Relaxed crystal structures

Bi2O(SO4) (I41/a), relaxed in r2SCAN+rVV10:
{"group": "I4_1/a", "origin": 2, "cell": {"a": 8.501, "c": 7.613}, "sites": [["Bi", "8c", 0, 0, 0], ["S", "4b", 0, 0.25, 0.625], ["O", "4a", 0, 0.25, 0.125], ["O", "16f", 0.0784, 0.1298, 0.7357]]}

Bi2O(SO4) (Pnma), relaxed in r2SCAN+rVV10:
{"group": "Pnma", "cell": {"a": 5.738, "b": 13.857, "c": 5.606}, "sites": [["Bi", "8d", 0.257, 0.0855, 0.0243], ["O", "8d", -0.0013, -0.0014, 0.2432], ["S", "4c", 0.2965, 0.25, 0.5702], ["O", "8d", 0.1793, 0.1592, 0.4696], ["O", "4c", 0.5321, 0.25, 0.4458]]}

Bi2O(SO4) (P2/c), relaxed in r2SCAN+rVV10:
{"group": "P2/c", "cell": {"a": 26.447, "b": 4.128, "c": 8.109, "beta": 88.06}, "sites": [["Bi", "4g", 0.0869, 0.5018, -0.0094], ["Bi", "4g", 0.1735, 0.9987, 0.7311], ["Bi", "4g", 0.3472, 0.0052, 0.7074], ["Bi", "4g", 0.4363, 0.4608, 0.4272], ["S", "2e", 0, 0.0511, 0.25], ["S", "4g", 0.2604, 0.5506, -0.0285], ["S", "2f", 0.5, 0.0455, 0.25], ["O", "4g", 0.9969, 0.2584, 0.1021], ["O", "4g", 0.0467, 0.8538, 0.236], ["O", "4g", 0.1291, 0.9784, 0.9849], ["O", "4g", 0.1314, 0.5183, 0.7367], ["O", "4g", 0.2589, 0.7563, 0.8225], ["O", "4g", 0.262, 0.76, 0.1191], ["O", "4g", 0.307, 0.3519, 0.963], ["O", "4g", 0.2134, 0.3547, -0.0182], ["O", "4g", 0.3902, 0.4935, 0.7112], ["O", "4g", 0.3903, 0.0277, 0.456]]}

Bi2O(SO4) (C2), relaxed in r2SCAN+rVV10:
{"group": "I2", "cell": {"a": 14.042, "b": 4.227, "c": 16.014, "beta": 106.93}, "sites": [["Bi", "4c", 0.1587, 0.4916, 0.9189], ["Bi", "4c", 0.1592, 0.4822, 0.1578], ["Bi", "4c", 0.1693, 0.4986, 0.4159], ["Bi", "4c", 0.171, 0.5056, 0.6663], ["O", "4c", 0.2359, 0.9911, 0.9408], ["O", "4c", 0.2356, 0.017, 0.1754], ["O", "4c", 0.2499, 1.0052, 0.4362], ["O", "4c", 0.2491, 0.038, 0.687], ["S", "2a", 0, 0.3404, 0], ["S", "2b", 0, 0.0554, 0.5], ["S", "4c", -0.0019, 0.9739, 0.2475], ["O", "4c", 0.9937, 0.2588, 0.4232], ["O", "4c", 0.0916, 0.8631, 0.5182], ["O", "4c", 0.9947, 0.8093, 0.1648], ["O", "4c", -0.0017, 0.7447, 0.3165], ["O", "4c", 0.0911, 0.162, 0.2734], ["O", "4c", 0.9085, 0.1769, 0.2307]]}

Bi2O(SO4) (P1), relaxed in r2SCAN+rVV10:
{"group": "P1", "cell": {"a": 7.493, "b": 8.276, "c": 8.026, "alpha": 90.03, "beta": 105.24, "gamma": 74.58}, "sites": [["Bi", "1a", 0.335, 0.169, 0.083], ["Bi", "1a", 0.3441, 0.6741, 0.0807], ["Bi", "1a", 0.3441, 0.181, 0.5819], ["Bi", "1a", 0.3492, 0.6547, 0.5946], ["Bi", "1a", 0.6936, 0.3115, 0.3962], ["Bi", "1a", 0.672, 0.8366, 0.4215], ["Bi", "1a", 0.6931, 0.3165, 0.9457], ["Bi", "1a", 0.6748, 0.8442, 0.9165], ["O", "1a", 0.4896, 0.3841, 0.1257], ["O", "1a", 0.4972, 0.8894, 0.125], ["O", "1a", 0.4804, 0.3873, 0.6154], ["O", "1a", 0.5235, 0.9024, 0.6313], ["O", "1a", 0.5171, 0.1237, 0.3761], ["O", "1a", 0.4892, 0.6561, 0.3745], ["O", "1a", 0.5006, 0.1469, 0.8782], ["O", "1a", 0.5138, 0.652, 0.8849], ["S", "1a", -0.1082, 0.0932, 0.214], ["S", "1a", 0.0071, 0.5399, 0.2534], ["S", "1a", 0.0066, 0.4793, 0.7519], ["S", "1a", 0.0095, 0.9924, 0.7527], ["O", "1a", 1.0058, 0.6427, 0.1028], ["O", "1a", 0.0348, 0.6387, 0.4074], ["O", "1a", 0.165, 0.3834, 0.2841], ["O", "1a", 0.8149, 0.5076, 0.2195], ["O", "1a", 0.0143, 0.3745, 0.9042], ["O", "1a", 1.0104, 0.3766, 0.6015], ["O", "1a", 0.8265, 0.6186, 0.7097], ["O", "1a", 0.1803, 0.5423, 0.7945], ["O", "1a", 0.0185, 0.884, 0.9022], ["O", "1a", 1.0034, 0.902, 0.5947], ["O", "1a", 0.8292, 0.1333, 0.7199], ["O", "1a", 0.1856, 0.051, 0.796]]}

Bi2O(SO4) (C2/m), relaxed in r2SCAN+rVV10:
{"group": "C2/m", "cell": {"a": 13.254, "b": 6.656, "c": 6.51, "beta": 114.61}, "sites": [["Bi", "4i", 0.1365, 0, 0.1286], ["Bi", "4i", 0.457, 0, 0.25], ["S", "4i", 0.1715, 0, 0.664], ["O", "4i", 0.0847, 0, 0.4269], ["O", "4i", 0.2813, 0, 0.6637], ["O", "8j", 0.1551, 0.1777, 0.7876], ["O", "4g", 0, 0.205, 0]]}

Bi2O(SO4) (Pc), relaxed in r2SCAN+rVV10:
{"group": "Pc", "cell": {"a": 26.635, "b": 4.105, "c": 8.088, "beta": 89.62}, "sites": [["Bi", "2a", 0.087, 0.5007, 0], ["Bi", "2a", 0.9139, 0.5008, 0.5037], ["Bi", "2a", 0.1736, 0.9995, 0.748], ["Bi", "2a", 0.8273, 0.9996, 0.7552], ["Bi", "2a", 0.3465, 0.0035, 0.7398], ["Bi", "2a", 0.654, 0.0059, 0.7525], ["Bi", "2a", 0.4352, 0.4678, 0.4683], ["Bi", "2a", 0.5659, 0.5278, 0.9889], ["S", "2a", 0.0003, 0.0511, 0.2518], ["S", "2a", 0.2599, 0.5509, -0.0037], ["S", "2a", 0.7408, 0.5528, 0.5067], ["S", "2a", 0.5015, 0.0535, 0.2953], ["O", "2a", 0.9973, 0.2591, 0.1032], ["O", "2a", 0.0033, 0.259, 0.4003], ["O", "2a", 0.0468, 0.8531, 0.2423], ["O", "2a", 0.9539, 0.8529, 0.2612], ["O", "2a", 0.1292, 0.9794, 0.9981], ["O", "2a", 0.8716, 0.9798, 0.5056], ["O", "2a", 0.1313, 0.5176, 0.75], ["O", "2a", 0.8695, 0.5195, 0.7532], ["O", "2a", 0.2585, 0.7573, 0.8468], ["O", "2a", 0.7432, 0.7615, 0.6552], ["O", "2a", 0.2615, 0.7608, 0.1444], ["O", "2a", 0.7381, 0.7598, 0.3578], ["O", "2a", 0.3063, 0.3517, 0.9919], ["O", "2a", 0.6942, 0.3554, 0.5152], ["O", "2a", 0.2133, 0.3539, 0.0023], ["O", "2a", 0.7872, 0.3548, 0.4988], ["O", "2a", 0.3896, 0.4931, 0.7471], ["O", "2a", 0.6116, 0.49, 0.7628], ["O", "2a", 0.3896, 0.0264, 0.4923], ["O", "2a", 0.6094, 0.0047, 0.0069]]}

Bi2O(SO4) (P-1), relaxed in r2SCAN+rVV10:
{"group": "P-1", "cell": {"a": 26.47, "b": 4.149, "c": 8.055, "alpha": 90.05, "beta": 90.04, "gamma": 87.77}, "sites": [["Bi", "2i", 0.0869, 0.4809, 1.0004], ["Bi", "2i", 0.0869, 0.4761, 0.5002], ["Bi", "2i", 0.1735, 0.9544, 0.7503], ["Bi", "2i", 0.1735, 0.9585, 0.2504], ["Bi", "2i", 0.347, 0.9134, 0.7512], ["Bi", "2i", 0.3472, 0.91, 0.2509], ["Bi", "2i", 0.4394, 0.3295, 0.5036], ["Bi", "2i", 0.4329, 0.3789, 1.002], ["S", "2i", -0.0001, 0.0508, 0.2498], ["S", "2i", 0.2595, 0.4836, 1.0011], ["S", "2i", 0.2611, 0.3838, 0.501], ["S", "2i", 0.4999, 0.0028, 0.2737], ["O", "2i", 0.9969, 0.2585, 0.1009], ["O", "2i", 0.9972, 0.7432, 0.6011], ["O", "2i", 0.0466, 0.843, 0.2414], ["O", "2i", 0.0467, 0.1347, 0.742], ["O", "2i", 0.1289, 0.9458, 0.9995], ["O", "2i", 0.1287, -0.012, 0.4994], ["O", "2i", 0.1316, 0.4864, 0.7513], ["O", "2i", 0.1317, 0.4496, 0.2517], ["O", "2i", 0.258, 0.6896, 0.8512], ["O", "2i", 0.2597, 0.1782, 0.3512], ["O", "2i", 0.2614, 0.6921, 0.1494], ["O", "2i", 0.263, 0.1749, 0.6495], ["O", "2i", 0.3058, 0.2723, 0.9967], ["O", "2i", 0.3075, 0.5721, 0.497], ["O", "2i", 0.2125, 0.301, 1.0062], ["O", "2i", 0.214, 0.5891, 0.5061], ["O", "2i", 0.3889, 0.3995, 0.7647], ["O", "2i", 0.3886, 0.4072, 0.2362], ["O", "2i", 0.3884, 0.9446, 0.5019], ["O", "2i", 0.3949, 0.8995, 1.0015]]}

Bi2O(SO4) (Cc), relaxed in r2SCAN+rVV10:
{"group": "Cc", "cell": {"a": 53.242, "b": 4.155, "c": 8.072, "beta": 90.35}, "sites": [["Bi", "4a", 0.0429, 0.5023, 0.0215], ["Bi", "4a", 0.9566, 0.503, 0.5178], ["Bi", "4a", 0.0858, 0.9979, 0.7732], ["Bi", "4a", 0.9137, 0.9981, 0.7661], ["Bi", "4a", 0.1719, -0.0017, 0.7815], ["Bi", "4a", 0.8276, 0.0026, 0.763], ["Bi", "4a", 0.2161, 0.4664, 0.5542], ["Bi", "4a", 0.7842, 0.5077, 1.0202], ["S", "4a", -0.0008, 0.0507, 0.2697], ["S", "4a", 0.1283, 0.5508, 0.0256], ["S", "4a", 0.8701, 0.5483, 0.5137], ["S", "4a", 0.2444, -0.0342, 0.2498], ["O", "4a", 0.9976, 0.2568, 0.1207], ["O", "4a", 0.0006, 0.258, 0.4182], ["O", "4a", 0.0223, 0.8551, 0.262], ["O", "4a", 0.976, 0.8535, 0.2773], ["O", "4a", 0.0634, 0.9782, 0.0213], ["O", "4a", 0.9355, 0.9786, 0.5179], ["O", "4a", 0.0647, 0.5184, 0.7735], ["O", "4a", 0.9342, 0.5189, 0.7657], ["O", "4a", 0.1273, 0.7565, 0.876], ["O", "4a", 0.8706, 0.7552, 0.6628], ["O", "4a", 0.1291, 0.7587, 0.1738], ["O", "4a", 0.869, 0.7561, 0.3652], ["O", "4a", 0.1514, 0.3547, 0.0214], ["O", "4a", 0.8472, 0.346, 0.5168], ["O", "4a", 0.1051, 0.354, 0.0297], ["O", "4a", 0.8935, 0.3566, 0.51], ["O", "4a", 0.1927, 0.4991, 0.7743], ["O", "4a", 0.8076, 0.4914, 0.7574], ["O", "4a", 0.1932, 0.0246, 0.53], ["O", "4a", 0.8037, 0.0181, 1.014]]}

Bi2O(SO4) (P-1), relaxed in r2SCAN+rVV10:
{"group": "P-1", "cell": {"a": 9.445, "b": 16.394, "c": 8.128, "alpha": 89.99, "beta": 102.24, "gamma": 49.81}, "sites": [["Bi", "2i", 0.3188, -0.0061, 0.0563], ["Bi", "2i", 0.3144, 0.2506, 0.0843], ["Bi", "2i", 0.3364, 0.501, 0.0832], ["Bi", "2i", 0.3201, 0.7709, 0.0431], ["Bi", "2i", 0.3434, -0.0007, 0.5861], ["Bi", "2i", 0.3209, 0.2512, 0.579], ["Bi", "2i", 0.3472, 0.4875, 0.5917], ["Bi", "2i", 0.3475, 0.7496, 0.5939], ["O", "2i", 0.5096, 0.0543, 0.1268], ["O", "2i", 0.4759, 0.3109, 0.1191], ["O", "2i", 0.5026, 0.5544, 0.1229], ["O", "2i", 0.5108, 0.8114, 0.1328], ["O", "2i", 0.4876, 0.0669, 0.6128], ["O", "2i", 0.49, 0.3081, 0.6056], ["O", "2i", 0.4891, 0.5762, 0.6261], ["O", "2i", 0.5203, 0.8176, 0.6296], ["S", "2i", 0.878, 0.0505, 0.1798], ["S", "2i", -0.0177, 0.2644, 0.2487], ["S", "2i", -0.0021, 0.5137, 0.251], ["S", "2i", 0.0186, 0.7657, 0.2507], ["O", "2i", 0.9743, 0.3207, 0.0996], ["O", "2i", 0.9872, 0.5698, 0.1005], ["O", "2i", 1.0072, 0.8206, 0.0964], ["O", "2i", -0.0255, 0.3177, 0.3965], ["O", "2i", 0.0232, 0.5565, 0.4038], ["O", "2i", 0.0328, 0.8157, 0.3983], ["O", "2i", 0.1625, 0.15, 0.2891], ["O", "2i", 0.1669, 0.3959, 0.2797], ["O", "2i", 0.1913, 0.6489, 0.2868], ["O", "2i", 0.8085, 0.2754, 0.2032], ["O", "2i", 0.8139, 0.5368, 0.2199], ["O", "2i", 0.8362, 0.7867, 0.2171]]}

Bi2O(SO4) (P-1), relaxed in r2SCAN+rVV10:
{"group": "P-1", "cell": {"a": 7.308, "b": 7.857, "c": 9.028, "alpha": 64.65, "beta": 70.05, "gamma": 78.82}, "sites": [["Bi", "2i", 0.1629, 0.3029, 0.0986], ["Bi", "2i", 0.1667, 0.7944, 0.0864], ["Bi", "2i", 0.1821, 0.0597, 0.5704], ["Bi", "2i", 0.1849, 0.5494, 0.5675], ["S", "2i", 0.4617, 0.6342, 0.7323], ["S", "2i", 0.4634, 0.0972, 0.7999], ["O", "2i", 0.0039, 0.6752, 0.3776], ["O", "2i", 0.0218, 0.9419, 0.8658], ["O", "2i", 0.0301, 0.8024, 0.6199], ["O", "2i", 0.0327, 0.4331, 0.8633], ["O", "2i", 0.32, 0.941, 0.28], ["O", "2i", 0.3214, 0.4117, 0.2804], ["O", "2i", 0.3492, 0.5923, 0.92], ["O", "2i", 0.38, 0.2253, 0.6517], ["O", "2i", 0.4486, 0.8493, 0.6495], ["O", "2i", 0.4642, 0.2247, 0.8887]]}
